Relaxed structures from a DFT study of an adatom of B on free-standing monolayer 2H-WS2

They can include metastable forms and reference structures, such as a clean host or a free molecule. Learned potentials proposed many of the starting structures, and made any amorphous part.

A slab (BS72W36, charge +1), relaxed in HSE06:
109
Lattice="18.9535 0 0 -9.4768 16.4142 0 0 0 19" pbc="T T F"
S 0.004 1.843 7.693
S 3.167 1.828 7.718
S 6.323 1.825 7.713
S 9.48 1.824 7.71
S 12.638 1.825 7.711
S 15.795 1.828 7.716
S -1.578 4.542 7.727
S 1.587 4.541 7.728
S 4.742 4.563 7.714
S 7.901 4.561 7.707
S 11.06 4.562 7.706
S 14.219 4.564 7.712
S -3.153 7.293 7.718
S 0.004 7.283 7.724
S 3.161 7.293 7.718
S 6.32 7.298 7.71
S 9.481 7.297 7.706
S 12.642 7.298 7.71
S -4.737 10.036 7.717
S -1.577 10.032 7.719
S 1.585 10.032 7.719
S 4.745 10.036 7.716
S 7.9 10.031 7.711
S 11.062 10.032 7.711
S -6.333 12.776 7.726
S -3.167 12.776 7.724
S 0.004 12.77 7.719
S 3.175 12.776 7.722
S 6.341 12.776 7.725
S 9.481 12.764 7.716
S -7.879 15.497 7.693
S -4.75 15.518 7.727
S -1.58 15.505 7.718
S 1.587 15.505 7.716
S 4.758 15.518 7.725
S 7.887 15.496 7.691
W 0.003 0.002 9.176
W 3.148 0.033 9.283
W 6.319 0.007 9.279
W 9.481 0.004 9.273
W 12.642 0.007 9.276
W 15.813 0.033 9.281
W 1.603 2.71 9.283
W 4.752 2.743 9.276
W 7.904 2.74 9.269
W 11.058 2.74 9.268
W 14.21 2.743 9.274
W 17.359 2.71 9.282
W -3.158 5.469 9.278
W 0.004 5.454 9.284
W 3.166 5.469 9.279
W 6.325 5.474 9.269
W 9.481 5.473 9.265
W 12.637 5.474 9.268
W -4.736 8.208 9.273
W -1.576 8.205 9.277
W 1.584 8.205 9.277
W 4.744 8.208 9.273
W 7.902 8.206 9.268
W 11.06 8.206 9.268
W -6.32 10.944 9.277
W -3.159 10.947 9.277
W 0.004 10.945 9.275
W 3.167 10.947 9.275
W 6.328 10.944 9.276
W 9.481 10.934 9.273
W -4.751 13.69 9.284
W -1.579 13.683 9.276
W 1.587 13.683 9.275
W 4.759 13.69 9.281
W 7.935 13.678 9.281
W 11.027 13.678 9.282
S 6.331 1.832 10.834
S 9.481 1.829 10.829
S 12.631 1.832 10.832
S -1.581 4.549 10.836
S 1.589 4.549 10.837
S 4.752 4.567 10.834
S 7.905 4.563 10.827
S 11.057 4.563 10.826
S 14.209 4.566 10.833
S -3.157 7.295 10.834
S 0.004 7.289 10.835
S 3.165 7.296 10.834
S 6.325 7.296 10.829
S 9.481 7.294 10.826
S 12.637 7.296 10.828
S -4.737 10.032 10.833
S -1.576 10.032 10.833
S 1.585 10.033 10.833
S 4.745 10.033 10.832
S 7.902 10.022 10.832
S 11.059 10.022 10.832
S 9.48 12.735 10.85
S -6.328 12.77 10.835
S -3.162 12.773 10.834
S 0.005 12.77 10.833
S 3.17 12.773 10.833
S 6.335 12.77 10.834
S -4.743 15.515 10.837
S -1.576 15.507 10.834
S 1.584 15.507 10.833
S 4.751 15.515 10.834
S 3.191 1.842 10.852
S 15.77 1.842 10.85
S 0.004 1.837 10.977
S -7.884 15.498 10.978
S 7.892 15.499 10.976
B 0.004 0.002 11.309

A slab (BS72W36, net moment 1 μB), relaxed in HSE06:
109
Lattice="18.9535 0 0 -9.4768 16.4142 0 0 0 19" pbc="T T F"
S -0.001 2.055 7.699
S -7.799 15.419 7.814
S 7.799 15.42 7.814
S 3.194 1.814 7.892
S 6.329 1.822 7.934
S 9.477 1.822 7.944
S 12.624 1.822 7.934
S 15.759 1.815 7.891
S -1.604 4.607 7.896
S 1.604 4.608 7.896
S 4.749 4.573 7.928
S 7.901 4.563 7.944
S 11.052 4.563 7.944
S 14.204 4.574 7.927
S -3.166 7.317 7.94
S 0 7.319 7.933
S 3.166 7.317 7.94
S -4.734 15.499 7.939
S -1.579 15.501 7.949
S 1.579 15.501 7.949
S 4.735 15.499 7.939
S 6.321 7.304 7.95
S 9.477 7.3 7.954
S 12.633 7.304 7.95
S -4.74 10.038 7.957
S -1.581 10.043 7.952
S 1.581 10.043 7.952
S 4.741 10.038 7.957
S 7.897 10.031 7.958
S 11.057 10.031 7.958
S -6.324 12.758 7.957
S -3.162 12.77 7.955
S 0 12.771 7.955
S 3.163 12.77 7.955
S 6.325 12.758 7.957
S 9.477 12.754 7.961
W 0 0.099 8.974
W 1.603 2.74 9.396
W 17.349 2.739 9.397
W 6.314 0.003 9.5
W 9.477 0.002 9.506
W 12.64 0.003 9.5
W 4.741 2.74 9.475
W 7.898 2.737 9.5
W 11.056 2.737 9.5
W 14.212 2.74 9.475
W -3.164 5.483 9.483
W 0 5.475 9.465
W 3.164 5.483 9.483
W 6.319 5.474 9.5
W 9.477 5.472 9.506
W 12.634 5.474 9.5
W -4.739 8.212 9.51
W -1.58 8.213 9.501
W 1.58 8.213 9.501
W 4.74 8.212 9.51
W 7.897 8.207 9.514
W 11.056 8.207 9.514
W -6.319 10.943 9.518
W -3.16 10.948 9.515
W 0 10.948 9.512
W 3.161 10.948 9.514
W 6.319 10.943 9.518
W 9.477 10.936 9.517
W -4.746 13.684 9.509
W -1.581 13.682 9.512
W 1.582 13.682 9.512
W 4.747 13.684 9.509
W 7.905 13.68 9.51
W 11.049 13.679 9.511
W -6.339 16.409 9.475
W 6.339 16.411 9.474
S 0 1.709 10.881
S 3.142 1.833 11.006
S 15.811 1.833 11.007
S -1.573 4.529 11.003
S 1.573 4.529 11.003
S 4.732 4.556 11.045
S 14.222 4.556 11.044
S 0 7.28 11.047
B 9.476 16.177 11.038
S 6.307 1.831 11.051
S 9.477 1.827 11.06
S 12.646 1.831 11.05
S 7.895 4.558 11.061
S 11.059 4.558 11.061
S -3.155 7.291 11.058
S 3.155 7.291 11.059
S 6.316 7.291 11.067
S 9.477 7.291 11.07
S 12.638 7.291 11.067
S -4.736 10.032 11.073
S -1.578 10.031 11.068
S 1.579 10.031 11.068
S 4.737 10.032 11.073
S 7.897 10.027 11.077
S 11.056 10.027 11.077
S -6.321 12.769 11.069
S -3.164 12.775 11.07
S 0 12.772 11.07
S 3.165 12.775 11.07
S 6.322 12.769 11.069
S 9.477 12.759 11.066
S -4.758 15.519 11.051
S -1.585 15.51 11.063
S 1.585 15.51 11.063
S 4.759 15.52 11.051
S -7.809 15.436 11.301
S 7.808 15.437 11.3

A slab (BS72W36, net moment 1 μB), relaxed in HSE06:
109
Lattice="18.9535 0 0 -9.4768 16.4142 0 0 0 19" pbc="T T F"
S 7.697 15.388 7.7
S 0.022 1.949 7.815
S -7.778 15.459 7.814
S 9.468 1.822 7.949
S 12.618 1.827 7.926
S 15.785 1.86 7.891
S -1.58 4.564 7.939
S 11.051 4.561 7.943
S 14.211 4.571 7.933
S -3.158 7.296 7.949
S 6.312 7.289 7.949
S 9.476 7.29 7.943
S 12.637 7.296 7.944
S -4.737 10.031 7.949
S 4.723 10.014 7.939
S 7.891 10.014 7.927
S 11.064 10.022 7.933
S 6.289 12.722 7.895
S 9.503 12.741 7.892
S -6.314 12.764 7.939
S 3.138 12.755 7.931
S 1.557 15.498 7.939
S 4.685 15.5 7.895
S 3.17 1.83 7.958
S 6.318 1.823 7.955
S 1.59 4.558 7.955
S 4.738 4.56 7.955
S 7.894 4.557 7.952
S -0.002 7.29 7.954
S 3.153 7.29 7.955
S -1.584 10.028 7.954
S 1.569 10.023 7.951
S -3.164 12.768 7.954
S -0.012 12.762 7.951
S -4.735 15.512 7.955
S -1.587 15.5 7.955
W 9.39 16.364 8.976
W 15.78 0.019 9.396
W 7.906 13.656 9.397
W 3.155 0.006 9.508
W 6.316 0.001 9.515
W 9.472 -0.001 9.508
W 12.623 -0.001 9.482
W -1.565 2.72 9.475
W 1.582 2.729 9.508
W 4.745 2.739 9.514
W 7.897 2.736 9.512
W 11.053 2.736 9.498
W 14.21 2.736 9.475
W -0.001 5.461 9.507
W 3.159 5.47 9.515
W 6.318 5.471 9.512
W 9.476 5.471 9.505
W 12.634 5.471 9.499
W 15.794 5.466 9.499
W -1.582 8.203 9.511
W 1.575 8.203 9.513
W 4.735 8.204 9.508
W 7.896 8.204 9.498
W 11.055 8.206 9.499
W 14.213 8.206 9.506
W -3.164 10.943 9.511
W -0.005 10.94 9.511
W 3.154 10.939 9.5
W 6.311 10.932 9.482
W 9.475 10.938 9.475
W 12.631 10.945 9.5
W -7.904 13.699 9.476
W -4.748 13.683 9.508
W -1.585 13.677 9.513
W 1.574 13.676 9.5
W 4.735 13.677 9.463
S 7.995 15.559 10.885
B 0.205 0.118 11.039
S 12.641 1.82 11.044
S 15.794 1.805 11.006
S 7.896 10.038 11.044
S 3.171 12.774 11.046
S 6.341 12.787 11.002
S 9.46 12.776 11.006
S 4.768 15.512 11.002
S 3.165 1.828 11.063
S 6.321 1.826 11.074
S 9.481 1.824 11.065
S -1.585 4.534 11.05
S 14.214 4.547 11.05
S 1.58 4.555 11.067
S 4.741 4.561 11.074
S 7.9 4.561 11.068
S 11.058 4.558 11.06
S -3.163 7.287 11.063
S -0.005 7.286 11.069
S 3.157 7.296 11.071
S 6.32 7.299 11.065
S 9.476 7.298 11.06
S 12.632 7.293 11.06
S -4.748 10.032 11.063
S -1.584 10.028 11.069
S 1.579 10.032 11.067
S 4.74 10.036 11.057
S 11.044 10.036 11.05
S -6.342 12.775 11.051
S -3.17 12.768 11.069
S 0 12.766 11.067
S -4.742 15.505 11.067
S -1.58 15.501 11.071
S 1.585 15.501 11.057
S 0.013 1.934 11.299
S -7.795 15.459 11.3

A slab (BS72W36, charge -1), relaxed in HSE06:
109
Lattice="18.9535 0 0 -9.4768 16.4142 0 0 0 19" pbc="T T F"
S 7.674 15.373 7.619
S 0.02 1.98 7.764
S 6.261 12.7 7.806
S -7.751 15.441 7.764
S 4.652 15.486 7.806
S 6.31 1.823 7.924
S 9.469 1.825 7.907
S 12.628 1.835 7.883
S 15.811 1.876 7.854
S 1.583 4.549 7.947
S -1.573 4.556 7.939
S 4.734 4.552 7.924
S 7.898 4.56 7.916
S 11.061 4.567 7.913
S 14.223 4.575 7.914
S -3.16 7.291 7.938
S -0.01 7.284 7.932
S 3.146 7.285 7.917
S 6.316 7.287 7.907
S 9.486 7.295 7.913
S 12.643 7.299 7.929
S -4.742 10.032 7.938
S -1.597 10.021 7.932
S 1.553 10.012 7.908
S 4.713 10.002 7.882
S 7.904 10.018 7.883
S 11.073 10.03 7.914
S 3.11 12.738 7.861
S -6.317 12.774 7.939
S -3.174 12.763 7.932
S -0.029 12.753 7.908
S 9.53 12.754 7.854
S -4.746 15.51 7.947
S -1.594 15.496 7.917
S 1.542 15.495 7.882
S 3.147 1.817 7.961
W 9.41 16.375 8.88
W 7.861 13.654 9.3
W 6.279 16.394 9.301
W 14.223 2.731 9.438
W 3.144 10.933 9.443
W 6.3 10.932 9.418
W 9.477 10.952 9.438
W 1.564 13.67 9.443
W 4.712 13.663 9.377
W 3.141 16.404 9.418
W 6.323 0.001 9.485
W -1.52 2.707 9.469
W 1.541 2.726 9.508
W 4.746 2.74 9.491
W 7.899 2.736 9.473
W 11.058 2.734 9.458
W -3.156 5.463 9.491
W 0.003 5.468 9.497
W 3.163 5.475 9.485
W 6.319 5.472 9.473
W 9.479 5.473 9.472
W 12.64 5.469 9.479
W -4.738 8.207 9.495
W -1.583 8.201 9.495
W 1.572 8.202 9.48
W 4.732 8.203 9.462
W 7.897 8.209 9.458
W 11.056 8.212 9.479
W -6.323 10.949 9.491
W -3.165 10.943 9.495
W -0.01 10.937 9.475
W -7.892 13.745 9.469
W -4.739 13.683 9.497
W -1.587 13.674 9.48
W -6.345 16.386 9.508
W -0.006 16.411 9.462
S 7.985 15.552 10.698
B 0.666 0.384 10.775
S 15.807 1.751 10.948
S 6.322 12.793 10.923
S 9.421 12.814 10.948
S 4.764 15.492 10.923
S 6.328 1.826 11.042
S 9.486 1.82 11.021
S 12.65 1.802 10.992
S -1.575 4.53 11.042
S 14.217 4.529 11.029
S 1.595 4.569 11.045
S 4.746 4.567 11.042
S 7.901 4.562 11.03
S 11.058 4.55 11.027
S 3.162 7.304 11.035
S 6.32 7.305 11.021
S 9.47 7.301 11.027
S 12.629 7.291 11.042
S -1.58 10.03 11.047
S 1.582 10.035 11.025
S 4.737 10.042 11.001
S 11.031 10.048 11.029
S 7.886 10.053 10.992
S -6.341 12.785 11.042
S 0.005 12.766 11.025
S 3.168 12.771 10.98
S -4.722 15.511 11.045
S -1.57 15.5 11.035
S 1.588 15.495 11.001
S 3.185 1.838 11.06
S -3.161 7.285 11.052
S 0.002 7.294 11.052
S -4.747 10.034 11.052
S -3.159 12.768 11.052
S 0.053 2.002 11.381
S -7.716 15.458 11.381

A slab (BS72W36, charge +2, net moment 1 μB), relaxed in rev-vdW-DF2:
109
Lattice="19.0394 0 0 -9.5197 16.4886 0 0 0 19" pbc="T T F"
S 3.179 1.835 7.68
S 6.349 1.832 7.677
S 9.52 1.831 7.674
S 12.69 1.832 7.678
S 15.861 1.835 7.68
S 0 1.855 7.659
S -1.591 4.565 7.694
S 1.591 4.565 7.694
S 4.762 4.582 7.677
S 7.934 4.581 7.67
S 11.105 4.581 7.67
S 14.278 4.582 7.678
S -3.173 7.325 7.682
S 0 7.316 7.688
S 3.173 7.325 7.681
S 6.346 7.329 7.673
S 9.52 7.327 7.67
S 12.693 7.329 7.674
S -4.762 10.078 7.682
S -1.588 10.076 7.684
S 1.588 10.076 7.684
S 4.762 10.078 7.682
S 7.932 10.074 7.678
S 11.107 10.074 7.678
S -6.362 12.828 7.694
S -3.184 12.831 7.688
S 0 12.826 7.684
S 3.184 12.831 7.688
S 6.362 12.828 7.694
S 9.52 12.818 7.681
S -7.913 15.561 7.659
S -4.771 15.584 7.694
S -1.589 15.574 7.682
S 1.589 15.574 7.682
S 4.771 15.584 7.694
S 7.913 15.561 7.659
W 0 0 9.147
W 9.52 5.496 9.247
W 3.162 0.028 9.27
W 6.348 0.007 9.261
W 9.52 0.004 9.255
W 12.691 0.007 9.261
W 15.877 0.028 9.27
W 1.605 2.724 9.27
W 17.434 2.724 9.27
W 4.77 2.754 9.258
W 7.936 2.752 9.25
W 11.103 2.752 9.251
W 14.269 2.754 9.259
W 0 5.481 9.267
W 3.18 5.494 9.261
W 6.351 5.497 9.25
W 12.688 5.497 9.251
W 15.86 5.494 9.261
W -1.588 8.24 9.259
W 1.588 8.24 9.259
W 4.763 8.243 9.255
W 7.935 8.24 9.25
W 11.105 8.24 9.251
W 14.277 8.242 9.255
W -3.177 10.993 9.259
W 0 10.992 9.259
W 3.177 10.993 9.259
W 6.351 10.988 9.261
W 9.52 10.981 9.259
W 12.688 10.988 9.261
W -4.773 13.748 9.267
W -1.589 13.744 9.259
W 1.59 13.744 9.259
W 4.773 13.748 9.267
W 7.963 13.736 9.27
W 11.077 13.736 9.27
S 3.204 1.85 10.849
S 6.359 1.839 10.834
S 9.52 1.837 10.83
S 12.68 1.839 10.834
S 15.836 1.85 10.849
S -1.596 4.576 10.838
S 1.596 4.577 10.837
S 4.772 4.587 10.834
S 7.937 4.583 10.827
S 11.102 4.583 10.827
S 14.268 4.588 10.834
S -3.177 7.329 10.834
S 0 7.323 10.836
S 3.177 7.329 10.834
S 6.35 7.326 10.829
S 9.52 7.323 10.827
S 12.689 7.326 10.83
S -4.761 10.073 10.835
S -1.588 10.076 10.834
S 1.588 10.076 10.834
S 4.761 10.073 10.834
S 7.933 10.062 10.834
S 11.106 10.062 10.834
S -6.354 12.819 10.838
S -3.178 12.827 10.836
S 0 12.826 10.834
S 3.178 12.827 10.836
S 6.354 12.819 10.838
S 9.52 12.789 10.849
S -4.758 15.582 10.838
S -1.584 15.576 10.834
S 1.584 15.576 10.834
S 4.759 15.582 10.838
S 0 1.839 10.93
S -7.928 15.569 10.93
S 7.927 15.569 10.93
B 19.038 -0.001 11.341

A slab (BS72W36, charge +1), relaxed in rev-vdW-DF2:
109
Lattice="19.0394 0 0 -9.5197 16.4886 0 0 0 19" pbc="T T F"
S 0 1.845 7.663
S 3.176 1.834 7.687
S 6.348 1.832 7.683
S 9.52 1.831 7.681
S 12.691 1.832 7.682
S 15.863 1.834 7.686
S -1.59 4.56 7.696
S 1.59 4.56 7.696
S 4.761 4.582 7.683
S 7.933 4.58 7.678
S 11.106 4.58 7.678
S 14.279 4.582 7.683
S -3.172 7.324 7.688
S 0 7.315 7.694
S 3.172 7.324 7.688
S 6.345 7.329 7.681
S 9.52 7.328 7.678
S 12.694 7.329 7.681
S -4.763 10.079 7.688
S -1.588 10.075 7.69
S 1.588 10.075 7.69
S 4.763 10.079 7.688
S 7.932 10.075 7.683
S 11.107 10.075 7.683
S -6.365 12.831 7.696
S -3.185 12.831 7.694
S 0 12.826 7.69
S 3.185 12.831 7.694
S 6.365 12.831 7.696
S 9.52 12.821 7.687
S -7.922 15.566 7.663
S -4.775 15.586 7.696
S -1.591 15.574 7.688
S 1.591 15.574 7.688
S 4.775 15.586 7.696
S 7.922 15.566 7.663
W 0 0 9.169
W 3.156 0.028 9.268
W 6.344 0.006 9.265
W 9.52 0.002 9.261
W 12.695 0.006 9.265
W 15.883 0.028 9.268
W 1.602 2.72 9.268
W 17.437 2.72 9.268
W 4.769 2.753 9.262
W 7.935 2.75 9.257
W 11.104 2.75 9.257
W 14.27 2.753 9.262
W 0 5.477 9.27
W 3.177 5.491 9.265
W 6.35 5.497 9.257
W 9.52 5.496 9.254
W 12.69 5.497 9.257
W 15.862 5.491 9.265
W -1.587 8.24 9.264
W 1.587 8.24 9.264
W 4.762 8.243 9.261
W 7.934 8.241 9.257
W 11.106 8.241 9.257
W 14.278 8.243 9.261
W -3.178 10.994 9.265
W 0 10.992 9.264
W 3.178 10.994 9.264
W 6.353 10.991 9.265
W 9.52 10.982 9.262
W 12.687 10.991 9.265
W -1.59 13.744 9.265
W 1.59 13.744 9.264
W 7.965 13.741 9.268
W 11.074 13.741 9.269
W -4.776 13.75 9.27
W 4.777 13.75 9.27
S 6.355 1.838 10.838
S 9.52 1.835 10.835
S 12.685 1.838 10.838
S -1.592 4.567 10.839
S 1.592 4.568 10.84
S 4.77 4.584 10.838
S 7.936 4.582 10.832
S 11.103 4.582 10.832
S 14.27 4.584 10.838
S -3.175 7.326 10.839
S 0 7.319 10.839
S 3.176 7.326 10.839
S 6.349 7.327 10.835
S 9.52 7.325 10.832
S 12.69 7.327 10.835
S -4.763 10.075 10.839
S -1.588 10.075 10.838
S 1.588 10.075 10.838
S 4.763 10.076 10.839
S 7.935 10.066 10.838
S 11.105 10.066 10.838
S -6.36 12.826 10.84
S -3.181 12.829 10.839
S 0 12.826 10.838
S 3.181 12.829 10.839
S 6.36 12.826 10.839
S -4.768 15.583 10.84
S -1.587 15.576 10.839
S 1.588 15.576 10.839
S 4.768 15.583 10.839
S 3.2 1.848 10.855
S 15.84 1.847 10.854
S 9.52 12.794 10.855
S 0 1.844 10.98
S -7.923 15.566 10.98
S 7.922 15.567 10.98
B 0 0 11.337

A slab (BS72W36, net moment 1 μB), relaxed in rev-vdW-DF2:
109
Lattice="19.0394 0 0 -9.5197 16.4886 0 0 0 19" pbc="T T F"
S 7.828 15.511 7.718
S 0.003 1.91 7.786
S -7.865 15.537 7.787
S 3.17 1.83 7.894
S 6.343 1.83 7.887
S 9.516 1.832 7.884
S 12.687 1.837 7.872
S 15.867 1.858 7.854
S -1.585 4.577 7.885
S 1.591 4.571 7.89
S 4.756 4.578 7.887
S 7.931 4.579 7.884
S 11.106 4.583 7.881
S 14.281 4.589 7.879
S -3.169 7.329 7.889
S 0.002 7.323 7.892
S 3.172 7.325 7.889
S 6.344 7.325 7.884
S 9.522 7.326 7.881
S 12.697 7.331 7.884
S -4.758 10.08 7.889
S -1.586 10.077 7.891
S 1.586 10.075 7.888
S 4.758 10.071 7.88
S 7.935 10.069 7.872
S 11.115 10.073 7.879
S -6.348 12.827 7.886
S -3.177 12.829 7.892
S -0.002 12.825 7.888
S 3.174 12.825 7.877
S 6.35 12.807 7.858
S 9.543 12.812 7.855
S -4.766 15.581 7.891
S -1.59 15.573 7.889
S 1.581 15.574 7.88
S 4.747 15.584 7.858
W 9.478 16.466 9.107
W 12.692 0.005 9.446
W 15.884 0.03 9.395
W 14.277 2.753 9.445
W 6.351 10.989 9.447
W 9.522 10.988 9.445
W 4.774 13.749 9.436
W 7.968 13.74 9.396
W 6.344 0.001 9.465
W 9.52 0.001 9.461
W -1.572 2.732 9.453
W 1.572 2.731 9.46
W 4.76 2.748 9.463
W 7.932 2.748 9.461
W 11.106 2.75 9.454
W -3.17 5.493 9.461
W 0.002 5.486 9.465
W 3.173 5.494 9.465
W 6.346 5.495 9.461
W 9.52 5.496 9.457
W 12.693 5.498 9.457
W -4.758 8.245 9.463
W -1.584 8.243 9.466
W 1.588 8.243 9.465
W 4.761 8.244 9.461
W 7.934 8.243 9.454
W 11.108 8.244 9.457
W -6.348 10.996 9.461
W -3.173 10.995 9.466
W 0.002 10.994 9.464
W 3.178 10.995 9.456
W -4.768 13.747 9.465
W -1.587 13.742 9.465
W 1.591 13.743 9.456
W -7.939 13.761 9.453
W -6.369 16.485 9.461
S 3.176 1.833 11.037
S 6.346 1.834 11.04
S 9.522 1.834 11.034
S 12.696 1.833 11.025
S 15.863 1.832 11.012
S -1.586 4.565 11.035
S 1.587 4.569 11.037
S 4.761 4.579 11.04
S 7.934 4.581 11.035
S 11.107 4.58 11.032
S 14.279 4.576 11.03
S -3.172 7.325 11.038
S 0.002 7.322 11.04
S 3.175 7.329 11.039
S 6.349 7.329 11.034
S 9.52 7.329 11.032
S 12.693 7.328 11.034
S -4.762 10.079 11.038
S -1.584 10.078 11.04
S 1.593 10.08 11.036
S 4.766 10.083 11.031
S 7.936 10.078 11.025
S 11.102 10.078 11.03
S -6.359 12.833 11.035
S -3.178 12.829 11.04
S 0.006 12.828 11.036
S 3.192 12.836 11.023
S 6.376 12.845 10.995
S 9.518 12.821 11.013
S -4.769 15.579 11.037
S -1.586 15.574 11.039
S 1.595 15.575 11.03
S 4.793 15.589 10.995
S 8 15.611 10.997
B 0.124 0.071 11.225
S 0.009 1.919 11.28
S -7.852 15.536 11.282

A slab (BS72W36, charge -1), relaxed in rev-vdW-DF2:
109
Lattice="19.0394 0 0 -9.5197 16.4886 0 0 0 19" pbc="T T F"
S 0.105 2.052 7.671
S 7.795 15.372 7.67
S 12.693 1.82 7.846
S 15.888 1.819 7.811
S -1.58 4.647 7.822
S 14.29 4.587 7.846
S 4.705 15.534 7.822
S 3.213 1.829 7.904
S 6.352 1.835 7.899
S 9.517 1.827 7.879
S 1.626 4.622 7.88
S 4.772 4.59 7.906
S 7.935 4.581 7.897
S 11.108 4.579 7.875
S 3.182 7.338 7.91
S 6.347 7.328 7.911
S 9.52 7.327 7.897
S 12.696 7.333 7.879
S -3.172 7.358 7.871
S 0.011 7.351 7.885
S -4.77 10.095 7.889
S -1.593 10.09 7.889
S 1.583 10.078 7.899
S 4.756 10.064 7.91
S 7.93 10.061 7.906
S 11.107 10.07 7.899
S -6.378 12.849 7.909
S -3.197 12.838 7.901
S -0.015 12.823 7.889
S 3.159 12.804 7.885
S 6.329 12.769 7.88
S 9.542 12.791 7.904
S -4.797 15.588 7.909
S -1.607 15.572 7.889
S 1.562 15.557 7.87
S -8.03 15.628 7.988
W 18.621 0.241 9.032
W 11.122 2.738 9.439
W 14.297 2.738 9.394
W -1.5 2.804 9.354
W 1.633 2.78 9.44
W -3.167 5.511 9.427
W 0 5.509 9.444
W 12.71 5.488 9.439
W 4.748 13.734 9.444
W 7.929 13.685 9.44
W 6.341 16.386 9.354
W 3.164 16.476 9.427
W 3.171 0.027 9.505
W 6.337 0 9.473
W 7.946 2.747 9.467
W 4.78 2.761 9.48
W 3.183 5.509 9.483
W 6.356 5.497 9.482
W 9.529 5.491 9.464
W 4.762 8.243 9.49
W 7.937 8.236 9.482
W 11.114 8.235 9.467
W -4.758 8.253 9.455
W -1.586 8.255 9.458
W 1.587 8.252 9.477
W -6.351 11 9.473
W -3.182 11 9.467
W -0.008 10.997 9.469
W 3.166 10.988 9.476
W 6.34 10.978 9.483
W 9.518 10.968 9.48
W -1.597 13.745 9.467
W 1.577 13.735 9.457
W 11.082 13.729 9.505
W -4.782 13.753 9.482
W -0.007 16.483 9.454
S 15.92 1.801 10.902
S 6.365 1.834 11.049
S 9.543 1.827 11.028
S 12.732 1.826 10.992
S 3.189 1.855 11.048
S 14.305 4.55 10.992
S -1.586 4.569 10.999
S 1.58 4.591 11.04
S 7.952 4.574 11.046
S 11.131 4.566 11.018
S -3.173 7.325 11.022
S -0.008 7.326 11.036
S 9.534 7.315 11.046
S 12.709 7.31 11.028
S -4.762 10.076 11.04
S -1.595 10.079 11.04
S 11.114 10.06 11.049
S -3.183 12.83 11.044
S -0.007 12.83 11.04
S 3.171 12.832 11.036
S 6.333 12.825 11.04
S 9.507 12.799 11.048
S -1.587 15.575 11.04
S 1.589 15.574 11.022
S 4.77 15.578 10.999
B -9.368 16.401 11
S 0.04 1.832 11.094
S 4.771 4.587 11.061
S 3.168 7.335 11.061
S 6.354 7.324 11.061
S 1.575 10.083 11.051
S 4.751 10.077 11.061
S 7.932 10.063 11.061
S -6.353 12.815 11.062
S 7.952 15.537 11.094
S -4.755 15.583 11.062
S -7.808 15.501 11.33
